Relaxed structures: MgBr2 on Bi2Se3

In the stack, the two sheets are strained by up to about 3% to share a cell.

The stack (Bi14Br18Mg9Se21), relaxed in r2SCAN+rVV10:
62
Lattice="11.2035 0 0 -5.6018 9.7025 0 0 0 27.5156" pbc="T T F"
Se 0.009 0.003 7.073
Se 7.21 1.388 7.073
Se 3.209 2.774 7.072
Se -0.789 4.161 7.072
Se 6.412 5.547 7.072
Se 2.41 6.936 7.072
Se -1.592 8.318 7.072
Bi 4.812 0.929 8.584
Bi 0.809 2.314 8.583
Bi 8.009 3.7 8.585
Bi 4.011 5.084 8.585
Bi 0.008 6.471 8.582
Bi -3.991 7.857 8.583
Bi 3.21 9.241 8.583
Se 2.408 0.463 10.507
Se 9.612 1.851 10.507
Se 5.61 3.236 10.491
Se 1.612 4.625 10.504
Se -2.389 6.007 10.503
Se 4.811 7.396 10.502
Se 0.806 8.781 10.508
Bi 0.008 0 12.414
Bi 7.209 1.389 12.423
Bi 3.215 2.776 12.421
Bi -0.794 4.167 12.422
Bi 6.409 5.546 12.425
Bi 2.407 6.93 12.427
Bi -1.588 8.318 12.428
Se 4.811 0.921 13.941
Se 0.821 2.312 13.914
Se 8.014 3.708 13.938
Se 4.012 5.083 13.944
Se 0.015 6.473 13.945
Se -4 7.844 13.931
Se 3.196 9.252 13.926
Br 0.293 2.325 17.496
Br 4.032 2.334 17.467
Br 7.77 2.312 17.471
Br -1.57 5.557 17.463
Br 2.166 5.56 17.462
Br 5.911 5.56 17.46
Br -3.425 8.805 17.48
Br 0.306 8.792 17.459
Br 4.049 8.786 17.484
Mg 0.29 0.161 19.016
Mg 4.025 0.164 19.01
Mg 7.758 0.162 19.011
Mg -1.581 3.398 19.012
Mg 2.156 3.398 19.011
Mg 5.891 3.398 19.009
Mg -3.445 6.631 19.009
Mg 0.289 6.632 19.009
Mg 4.024 6.63 19.01
Br 5.902 1.246 20.544
Br 0.302 4.485 20.546
Br 4.038 4.482 20.543
Br 7.771 4.479 20.544
Br -1.562 7.713 20.543
Br 2.169 7.713 20.544
Br 5.908 7.711 20.548
Br 2.173 1.248 20.55
Br 9.636 1.245 20.552
